Relaxed crystal structures

Rb2SiTe3 (C2/m), relaxed in r2SCAN+rVV10:
{"group": "C2/m", "cell": {"a": 14.523, "b": 7.558, "c": 10.514, "beta": 123.28}, "sites": [["Rb", "4i", 0.8074, 0, 0.1768], ["Rb", "4i", 0.5907, 0, 0.3724], ["Si", "4i", 0.1188, 0, 0.1859], ["Te", "4i", 0.3028, 0, 0.2271], ["Te", "4i", 0.1083, 0, 0.4117], ["Te", "4g", 0, 0.2502, 0]]}

CsRbSiTe3 (C2/m), relaxed in r2SCAN+rVV10:
{"group": "C2/m", "cell": {"a": 14.513, "b": 7.689, "c": 10.529, "beta": 121.1}, "sites": [["Rb", "4i", 0.8067, 0, 0.1754], ["Cs", "4i", 0.592, 0, 0.3692], ["Si", "4i", 0.1134, 0, 0.1819], ["Te", "4i", 0.2955, 0, 0.2193], ["Te", "4i", 0.0991, 0, 0.4051], ["Te", "4g", 0, 0.2457, 0]]}

CsRbSiTe3 (P-1), relaxed in r2SCAN+rVV10:
{"group": "P-1", "cell": {"a": 7.657, "b": 7.944, "c": 9.749, "alpha": 71.34, "beta": 70.42, "gamma": 66.66}, "sites": [["Cs", "2i", 0.0863, 0.1864, 0.1315], ["Rb", "2i", 0.3567, 0.5442, 0.3199], ["Si", "2i", 0.3737, 0.0475, 0.6809], ["Te", "2i", 0.1596, 0.3658, 0.7126], ["Te", "2i", 0.2867, 0.9477, 0.4885], ["Te", "2i", 0.401, 0.7989, 0.9093]]}

CsRbSiTe3 (P-1), relaxed in PBEsol:
{"group": "P-1", "cell": {"a": 7.604, "b": 7.999, "c": 9.728, "alpha": 71.84, "beta": 70.09, "gamma": 66.52}, "sites": [["Cs", "2i", 0.0935, 0.1896, 0.1277], ["Rb", "2i", 0.3541, 0.5393, 0.3215], ["Si", "2i", 0.3728, 0.0491, 0.6798], ["Te", "2i", 0.1653, 0.368, 0.7133], ["Te", "2i", 0.2816, 0.9532, 0.4878], ["Te", "2i", 0.3924, 0.8035, 0.9077]]}

CsRbSiTe3 (P2/m), relaxed in r2SCAN+rVV10:
{"group": "P2/m", "cell": {"a": 14.613, "b": 7.68, "c": 10.658, "beta": 122.75}, "sites": [["Cs", "2m", 0.8015, 0, 0.1739], ["Rb", "2m", 0.5891, 0, 0.3706], ["Si", "2m", 0.1179, 0, 0.1861], ["Te", "2m", 0.3026, 0, 0.2334], ["Te", "2m", 0.1103, 0, 0.4109], ["Rb", "2n", 0.3041, 0.5, 0.1744], ["Cs", "2n", 0.0916, 0.5, 0.3667], ["Si", "2n", 0.6146, 0.5, 0.1825], ["Te", "2n", 0.7975, 0.5, 0.2244], ["Te", "2n", 0.5994, 0.5, 0.4017], ["Te", "2i", 0, 0.2441, 0], ["Te", "2j", 0.5, 0.252, 0]]}

CsRbSiTe3 (P21/c), relaxed in r2SCAN+rVV10:
{"group": "P2_1/n", "cell": {"a": 8.59, "b": 10.281, "c": 11.516, "beta": 92.04}, "sites": [["Cs", "4e", 0.527, 0.1189, 0.3413], ["Rb", "4e", 0.5825, 0.2451, -0.0508], ["Si", "4e", -0.0007, 0.0542, 0.1433], ["Te", "4e", 0.1218, -0.0666, 0.3077], ["Te", "4e", 0.8718, 0.2651, 0.1785], ["Te", "4e", 0.1995, 0.0788, 0.9835]]}
